Relaxed surfaces of YSnZr2 (Fm-3m)

Miller indices refer to the conventional cell with roughly a = 7.4 Å. A slab's termination, or an adsorbate's site, needn't be the most stable one. Unless it was free, the lattice is the bulk crystal's, which may come from another functional.

A (331) slab (16 Sn, 16 Y and 32 Zr atoms), relaxed in r2SCAN with the first 22 atoms held:
64
Lattice="10.2043 0 0 2.5511 11.1199 0 0 0 28.5429" pbc="T T F"
Zr 2.551 5.267 12.202
Zr 7.653 5.267 12.202
Sn 5.102 3.512 12.616
Sn 10.204 3.512 12.616
Zr 2.551 1.756 13.03
Zr 7.653 1.756 13.03
Y 0 0 13.444
Y 5.102 0 13.444
Zr 5.102 9.364 13.858
Zr 10.204 9.364 13.858
Sn 2.551 7.608 14.271
Sn 7.653 7.608 14.271
Zr 5.102 5.853 14.685
Zr 10.204 5.853 14.685
Y 2.551 4.097 15.099
Y 7.653 4.097 15.099
Zr 5.102 2.341 15.513
Zr 10.204 2.341 15.513
Sn 2.551 0.585 15.927
Sn 7.653 0.585 15.927
Zr 2.551 9.949 16.341
Zr 7.653 9.949 16.341
Y 2.58 8.529 7.086
Sn 10.246 2.473 7.78
Y 7.69 10.536 8.278
Zr 4.194 11.063 8.286
Zr 11.174 11.062 8.28
Y 7.346 3.089 8.729
Y 2.894 3.141 8.822
Zr 5.354 8.241 8.942
Zr 10.052 8.22 8.952
Sn 7.76 6.238 9.16
Sn 2.551 6.416 9.364
Zr 10.223 4.698 9.829
Zr 5.21 4.996 10.108
Zr 2.555 9.417 10.239
Zr 10.195 1.338 10.562
Zr 5.138 1.481 10.592
Sn 5.288 10.601 11.023
Sn 10.042 10.568 11.026
Zr 7.65 8.561 11.205
Y 10.588 7.283 11.722
Y 4.636 7.39 11.777
Y 5.568 7.826 16.765
Y 9.82 7.933 16.821
Zr 2.554 6.656 17.338
Sn 4.915 4.615 17.521
Sn 10.365 4.649 17.516
Zr 2.512 2.615 17.951
Zr 7.66 2.759 17.981
Zr 7.648 5.799 18.304
Zr 4.994 10.221 18.435
Zr 10.185 10.519 18.714
Sn 7.653 8.801 19.178
Sn 2.444 8.978 19.382
Zr 4.85 6.975 19.6
Zr 10.356 6.996 19.591
Y 4.758 0.957 19.719
Y 0.305 1.006 19.815
Zr 6.01 4.154 20.259
Zr 9.234 4.154 20.262
Y 2.514 4.681 20.265
Sn 7.61 1.624 20.763
Y 7.624 6.689 21.457

A (331) slab (8 Sn, 8 Y and 16 Zr atoms, net moment 1.7 μB), relaxed in r2SCAN with the first 12 atoms held:
32
Lattice="5.1022 0 0 2.5511 11.1199 0 0 0 28.129" pbc="T T F"
Sn 5.102 4.682 11.788
Zr 2.551 2.926 12.202
Y 5.102 1.171 12.616
Zr 5.102 10.535 13.03
Sn 2.551 8.779 13.444
Zr 5.102 7.023 13.858
Y 2.551 5.267 14.271
Zr 5.102 3.512 14.685
Sn 2.551 1.756 15.099
Zr 0 0 15.513
Y 5.102 9.364 15.927
Zr 2.551 7.608 16.341
Y 5.102 0.208 7.655
Y 2.551 3.064 7.876
Zr 5.102 9.382 8.478
Zr 5.102 5.488 8.621
Sn 2.551 7.659 8.565
Zr 5.102 2.583 9.816
Sn 2.551 0.697 10.193
Zr 2.551 5.241 10.304
Zr 2.551 10.018 10.512
Y 5.102 7.694 10.816
Sn 5.102 5.81 16.536
Y 5.102 2.711 17.621
Zr 2.551 5.133 17.957
Zr 2.551 0.397 18.075
Sn 2.551 9.804 18.363
Zr 5.102 7.923 18.58
Zr 5.102 4.982 19.698
Sn 2.551 2.852 19.861
Zr 5.102 1.14 20.046
Y 2.551 7.234 20.395

A (111) slab (8 Sn, 8 Y and 16 Zr atoms), relaxed in r2SCAN with the first 14 atoms held:
32
Lattice="5.1022 0 0 0 8.8372 0 0 0 31.9636" pbc="T T F"
Sn 0 2.946 12.857
Sn 2.551 7.364 12.857
Zr 0 0 13.899
Zr 2.551 4.419 13.899
Y 2.551 1.473 14.94
Y 0 5.891 14.94
Zr 0 2.946 15.982
Zr 2.551 7.364 15.982
Sn 0 0 17.023
Sn 2.551 4.419 17.023
Zr 2.551 1.473 18.065
Zr 0 5.891 18.065
Y 0 2.946 19.106
Y 2.551 7.364 19.106
Zr 2.551 4.43 7.944
Sn 0 5.814 8.718
Sn 2.551 1.612 8.795
Y 0 0.048 9.646
Zr 0 3.004 9.747
Zr 2.551 7.233 9.82
Y 2.551 4.464 10.883
Zr 2.551 1.323 11.83
Zr 0 6.257 11.755
Zr 0 0.082 20.078
Zr 2.551 4.32 20.555
Sn 0 6.028 20.951
Sn 2.551 1.232 21.238
Zr 0 2.952 21.972
Zr 2.551 6.679 22.522
Y 0 8.745 23.321
Zr 0 5.473 23.825
Y 2.551 3.251 23.868

A (111) slab (8 Sn, 8 Y and 16 Zr atoms, net moment 2.4 μB), relaxed in r2SCAN with the first 14 atoms held:
32
Lattice="5.1022 0 0 0 8.8372 0 0 0 31.9636" pbc="T T F"
Sn 0 2.946 12.857
Sn 2.551 7.364 12.857
Zr 0 0 13.899
Zr 2.551 4.419 13.899
Y 2.551 1.473 14.94
Y 0 5.891 14.94
Zr 0 2.946 15.982
Zr 2.551 7.364 15.982
Sn 0 0 17.023
Sn 2.551 4.419 17.023
Zr 2.551 1.473 18.065
Zr 0 5.891 18.065
Y 0 2.946 19.106
Y 2.551 7.364 19.106
Zr 2.551 4.376 7.934
Sn 0 5.747 8.747
Sn 2.551 1.549 8.786
Y 0 8.834 9.644
Zr 0 2.927 9.768
Zr 2.551 7.229 9.824
Y 2.551 4.438 10.84
Zr 2.551 1.325 11.83
Zr 0 6.222 11.763
Zr 0 0.07 20.121
Zr 2.551 4.325 20.605
Sn 0 6.004 20.934
Sn 2.551 1.228 21.27
Zr 0 2.952 21.998
Zr 2.551 6.8 22.489
Y 0 0.062 23.388
Zr 0 5.442 23.792
Y 2.551 3.249 23.903

A (110) slab (8 Sn, 8 Y and 16 Zr atoms), relaxed in r2SCAN with the first 16 atoms held:
32
Lattice="8.8372 0 0 -2.9457 8.3318 0 0 0 22.9532" pbc="T T F"
Y 0 0 10.201
Zr 2.946 1.041 10.201
Sn 5.891 2.083 10.201
Zr 0 3.124 10.201
Y 2.946 4.166 10.201
Zr 5.891 5.207 10.201
Sn 0 6.249 10.201
Zr 2.946 7.29 10.201
Y 4.419 0 12.752
Zr 7.364 1.041 12.752
Sn 1.473 2.083 12.752
Zr 4.419 3.124 12.752
Y -1.473 4.166 12.752
Zr 1.473 5.207 12.752
Sn 4.419 6.249 12.752
Zr -1.473 7.29 12.752
Y 4.419 0 7.046
Y -1.473 4.166 7.046
Sn 1.473 2.083 7.705
Sn 4.419 6.249 7.705
Zr 7.365 1.04 7.836
Zr 4.417 3.126 7.836
Zr 1.474 5.205 7.836
Zr -1.474 7.292 7.836
Zr 2.947 1.04 15.117
Zr -0.001 3.126 15.117
Zr 5.893 5.205 15.117
Zr 2.945 7.292 15.117
Sn 5.891 2.083 15.249
Sn 0 6.249 15.249
Y 0 0 15.907
Y 2.946 4.166 15.907
